Relaxed point defects in AlC3Si3N (P3m1)

Each is one defect in a periodic cell, named by the atoms that it adds and removes. Nearby atoms may have rearranged, and its site needn't be the most stable one. Unless it was free, the lattice is the bulk crystal's, which may come from another functional.

B in place of one C atom (Al12BC35N12Si36, charge +1, atomic moments summing to 1.2 μB), loosely relaxed in r2SCAN:
96
Lattice="0 0 10.0868 9.2442 5.3371 0 0 10.6743 0" pbc="T T T"
C 4.617 4.444 1.969
C 1.559 4.479 1.962
C 3.077 7.123 1.965
C 6.131 7.113 1.972
B 9.203 7.093 2.007
C 1.541 9.757 1.959
C 4.621 9.782 1.968
C 7.68 9.801 1.957
C 6.161 12.443 1.965
C 3.11 12.452 1.964
C 9.242 12.454 1.969
C 7.682 15.09 1.973
Si 3.086 3.56 2.574
Si 0.008 3.675 2.566
Si 4.606 6.219 2.576
Si 7.627 6.174 2.638
Si 1.546 6.253 2.574
Si 3.101 8.887 2.577
Si 6.16 8.886 2.575
Si 1.642 11.507 2.579
Si 4.645 11.552 2.576
Si 7.706 11.583 2.576
Si 6.148 14.217 2.576
Si 9.234 14.23 2.575
C -0.001 3.559 4.481
C 3.081 3.557 4.488
C 1.538 6.23 4.489
C 4.615 6.224 4.492
C 7.678 6.21 4.534
C 3.081 8.893 4.49
C 6.16 8.889 4.49
C 1.542 11.559 4.489
C 4.623 11.558 4.49
C 7.702 11.564 4.488
C 6.157 14.225 4.492
C 9.238 14.232 4.491
Si 3.089 1.783 5.089
Si 4.622 4.446 5.095
Si 1.549 4.452 5.086
Si 3.079 7.114 5.095
Si 6.147 7.113 5.108
Si 9.232 7.109 5.087
Si 1.536 9.772 5.092
Si 4.622 9.782 5.094
Si 7.691 9.785 5.088
Si 6.16 12.451 5.095
Si 9.242 12.453 5.093
Si 7.693 15.108 5.109
C 0.004 1.782 7.009
C 4.622 4.448 7.012
C 1.544 4.452 7.001
C 0 7.118 7.01
C 3.082 7.117 7.011
C 6.158 7.117 7.019
C 1.54 9.783 7.006
C 4.623 9.784 7.01
C 7.702 9.786 7.003
C 3.086 12.454 7.003
C 6.163 12.453 7.011
C 7.702 15.117 7.02
Si 0.002 3.57 7.584
Si 3.082 3.559 7.599
Si 6.16 3.557 7.608
Si 1.54 6.232 7.6
Si 4.62 6.226 7.608
Si 7.7 6.225 7.597
Si 3.084 8.895 7.601
Si 6.162 8.894 7.604
Si 1.551 11.561 7.586
Si 4.626 11.561 7.601
Si 7.704 11.567 7.599
Si 9.242 14.233 7.605
N 0.006 3.587 9.367
N 3.079 3.558 9.386
N 6.161 3.559 9.39
N 1.542 6.236 9.383
N 4.622 6.226 9.39
N 7.711 6.232 9.387
N 0.001 8.901 9.389
N 3.086 8.897 9.384
N 6.168 8.895 9.389
N 1.564 11.557 9.37
N 4.629 11.562 9.384
N 7.706 11.569 9.382
Al 0.034 1.805 9.975
Al 4.622 4.449 10.079
Al 1.548 4.463 10.071
Al 7.703 4.451 10.082
Al 0.001 7.122 10.076
Al 3.084 7.12 10.075
Al 6.166 7.115 10.082
Al 1.546 9.781 10.068
Al 4.627 9.784 10.076
Al 7.702 9.794 10.066
Al 3.095 12.453 10.073
Al 6.166 12.455 10.075

B in place of one C atom (Al12BC35N12Si36, charge +3), loosely relaxed in r2SCAN:
96
Lattice="0 0 10.0868 9.2442 5.3371 0 0 10.6743 0" pbc="T T T"
C 3.115 1.797 1.976
C 1.547 4.454 1.969
C 4.635 4.455 1.962
C 7.709 4.45 1.973
C 0.008 7.118 1.966
C 3.088 7.114 1.965
C 6.17 7.121 1.965
C 9.238 7.127 2.001
C 1.547 9.77 2
C 4.632 9.784 1.969
C 7.707 9.789 1.966
C 6.176 12.458 1.962
Si 1.571 11.577 2.323
Si 0.012 3.594 2.578
Si 3.102 3.598 2.57
Si 1.554 6.237 2.575
Si 4.639 6.233 2.568
Si 7.691 6.22 2.582
Si 3.121 8.882 2.577
Si 6.181 8.898 2.575
Si 4.669 11.557 2.569
Si 7.72 11.57 2.569
Si 6.175 14.236 2.571
Si 9.234 14.22 2.583
C 3.106 3.601 4.48
C 6.165 3.56 4.484
C 1.54 6.226 4.488
C 4.623 6.237 4.481
C 7.66 6.224 4.489
C 3.095 8.878 4.484
C 6.162 8.894 4.489
C 9.237 8.914 4.485
C 4.668 11.562 4.48
C 7.711 11.556 4.482
C 9.219 14.193 4.489
B 1.552 11.566 4.608
Si 3.175 1.839 5.081
Si 1.54 4.448 5.104
Si 7.686 4.438 5.108
Si 4.63 4.464 5.104
Si 3.071 7.092 5.111
Si 6.128 7.124 5.111
Si 9.122 7.155 5.115
Si 1.508 9.664 5.114
Si 4.617 9.786 5.105
Si 7.674 9.792 5.111
Si 9.23 12.422 5.11
Si 6.177 12.455 5.104
C 3.086 1.781 7.014
C 1.538 4.45 7.01
C 7.7 4.445 7.015
C 4.622 4.451 7.01
C 3.08 7.112 7.013
C 6.157 7.117 7.016
C 9.23 7.117 7.021
C 1.535 9.773 7.023
C 4.622 9.782 7.011
C 7.699 9.785 7.014
C 9.241 12.448 7.016
C 6.167 12.453 7.01
Si 1.542 0.89 7.594
Si 0.001 3.571 7.609
Si 3.081 3.571 7.601
Si 6.16 3.557 7.609
Si 1.54 6.229 7.612
Si 4.622 6.226 7.614
Si 7.69 6.218 7.614
Si 3.093 8.888 7.609
Si 6.165 8.893 7.614
Si 4.636 11.557 7.602
Si 7.704 11.563 7.614
Si 9.232 14.224 7.614
N 1.546 0.892 9.394
N 0.001 3.557 9.395
N 3.08 3.561 9.387
N 6.162 3.559 9.387
N 1.541 6.228 9.389
N 4.622 6.227 9.389
N 7.703 6.225 9.398
N 3.082 8.896 9.394
N 6.163 8.895 9.391
N 4.627 11.562 9.387
N 7.705 11.563 9.39
N 9.243 14.233 9.399
Al 3.103 1.791 10.038
Al 9.236 7.121 10.046
Al 1.542 9.774 10.045
Al 7.697 4.443 10.08
Al 1.541 4.457 10.075
Al 4.628 4.451 10.072
Al 0 7.11 10.077
Al 3.083 7.11 10.074
Al 6.157 7.119 10.076
Al 4.63 9.782 10.075
Al 7.699 9.789 10.075
Al 6.171 12.457 10.072

B in place of one C atom (Al23BC68N23Si69, charge -1), relaxed in r2SCAN:
184
Lattice="1.5407 8.0057 10.0868 10.7849 8.0057 0 -9.2442 10.6743 0" pbc="T T T"
C 10.77 9.793 1.936
C -6.149 12.462 1.937
C 3.081 17.774 1.936
C 1.54 4.444 1.969
C -1.544 4.451 1.968
C -3.085 7.118 1.968
C -0.001 7.113 1.972
C 3.08 7.112 1.97
C 6.164 7.118 1.969
C -4.626 9.787 1.969
C -1.544 9.783 1.972
C 1.538 9.781 1.965
C 4.62 9.782 1.97
C 7.699 9.785 1.967
C -3.078 12.455 1.97
C 0 12.451 1.965
C 3.081 12.45 1.966
C 6.162 12.452 1.969
C -4.619 15.125 1.968
C -1.539 15.125 1.971
C 1.539 15.12 1.97
C 4.624 15.118 1.969
C 0.003 17.792 1.968
Si -0.004 3.55 2.568
Si -1.546 6.227 2.566
Si 1.539 6.219 2.567
Si 4.625 6.226 2.566
Si -3.089 8.898 2.568
Si -0.003 8.894 2.563
Si 3.079 8.892 2.562
Si 6.162 8.897 2.566
Si 9.248 8.901 2.568
Si -7.704 11.564 2.553
Si -4.627 11.571 2.569
Si -1.54 11.564 2.565
Si 1.54 11.561 2.559
Si 4.621 11.562 2.562
Si 7.703 11.563 2.565
Si -6.159 14.225 2.568
Si -3.079 14.233 2.565
Si 0.002 14.23 2.564
Si 3.081 14.231 2.562
Si 6.161 14.231 2.566
Si -1.535 16.905 2.566
Si 1.549 16.902 2.569
Si 4.614 16.902 2.569
C -1.547 6.236 4.488
C 1.539 6.224 4.489
C -3.086 8.896 4.49
C -0.001 8.894 4.486
C 3.077 8.893 4.485
C 6.153 8.897 4.488
C -4.591 11.57 4.491
C -1.53 11.56 4.488
C 1.542 11.56 4.485
C 4.621 11.561 4.487
C 7.7 11.564 4.488
C 10.763 11.587 4.49
C -3.076 14.235 4.488
C -0.004 14.221 4.488
C 3.08 14.224 4.488
C 6.167 14.222 4.489
C -6.142 14.256 4.489
C -4.617 16.91 4.487
C -1.54 16.903 4.489
C 1.531 16.871 4.492
C 4.632 16.869 4.491
C -0.032 19.574 4.49
B 3.082 19.569 4.495
Si -0.001 7.115 5.082
Si 3.08 7.113 5.082
Si -1.544 9.783 5.082
Si 1.539 9.782 5.082
Si 4.617 9.782 5.082
Si 7.694 9.784 5.083
Si 0.001 12.449 5.083
Si 6.164 12.45 5.083
Si -6.144 12.464 5.1
Si -3.071 12.452 5.083
Si 3.082 12.45 5.082
Si 9.24 12.463 5.083
Si -7.704 15.109 5.08
Si -4.618 15.13 5.083
Si -1.539 15.123 5.083
Si 1.534 15.113 5.082
Si 4.627 15.111 5.083
Si 7.7 15.125 5.084
Si -3.079 17.794 5.083
Si 0.01 17.795 5.081
Si 3.082 17.768 5.1
Si 6.152 17.797 5.081
Si 1.521 20.469 5.099
C -0.001 7.114 7.004
C 3.081 7.114 7.005
C -1.543 9.783 7.006
C 1.539 9.782 7.004
C 4.62 9.782 7.005
C 3.08 12.449 7.004
C -3.074 12.453 7.011
C 0.001 12.45 7.007
C 6.161 12.452 7.007
C 9.239 12.457 7.01
C -4.617 15.125 7.009
C -1.537 15.123 7.009
C 1.539 15.115 7.011
C 4.623 15.115 7.011
C 7.701 15.123 7.009
C -3.08 17.791 7.005
C 0.004 17.792 7.012
C 3.081 17.768 7.041
C 6.159 17.792 7.013
C -1.546 20.46 7.009
C 1.521 20.47 7.04
C 4.642 20.471 7.04
C 3.081 23.123 7.01
Si -0.004 8.892 7.595
Si 3.08 8.892 7.596
Si -1.539 11.561 7.6
Si 1.54 11.562 7.596
Si 4.621 11.562 7.595
Si 7.702 11.563 7.599
Si -3.079 14.233 7.598
Si 0 14.23 7.6
Si 3.081 14.228 7.598
Si 6.162 14.231 7.6
Si 9.242 14.233 7.6
Si -7.706 16.895 7.594
Si -4.619 16.9 7.596
Si -1.537 16.904 7.599
Si 1.543 16.896 7.607
Si 4.619 16.896 7.606
Si 7.698 16.903 7.599
Si -3.081 19.568 7.597
Si -0.002 19.573 7.607
Si 3.081 19.569 7.578
Si 6.165 19.573 7.606
Si 1.536 22.238 7.606
Si 4.627 22.239 7.606
N 3.08 8.894 9.377
N -1.538 11.56 9.385
N 1.541 11.565 9.377
N 4.621 11.565 9.377
N -3.082 14.229 9.385
N -0.002 14.227 9.387
N 3.08 14.228 9.385
N 6.164 14.227 9.387
N 9.244 14.232 9.385
N -4.618 16.899 9.378
N -1.544 16.898 9.386
N 1.532 16.892 9.396
N 4.628 16.892 9.395
N 7.704 16.898 9.386
N 10.781 16.896 9.376
N -3.081 19.566 9.379
N -0.008 19.563 9.395
N 3.081 19.567 9.382
N 6.17 19.564 9.395
N -1.541 22.235 9.385
N 1.54 22.245 9.394
N 4.623 22.246 9.393
N 3.077 24.906 9.377
Al 1.536 9.784 10.071
Al 0.001 12.448 10.083
Al 3.081 12.448 10.083
Al 6.162 12.448 10.082
Al -4.622 15.124 10.084
Al -1.543 15.12 10.08
Al 1.539 15.116 10.084
Al 4.623 15.116 10.083
Al 7.704 15.12 10.081
Al 10.787 15.121 10.082
Al -6.163 17.784 10.07
Al -3.084 17.791 10.083
Al -0.005 17.787 10.085
Al 3.08 17.789 10.071
Al 6.165 17.787 10.084
Al 9.246 17.787 10.082
Al -4.62 20.459 10.071
Al -1.544 20.456 10.085
Al 1.542 20.457 10.072
Al 4.62 20.458 10.072
Al 7.705 20.457 10.083
Al 0 23.128 10.084
Al 3.082 23.132 10.085
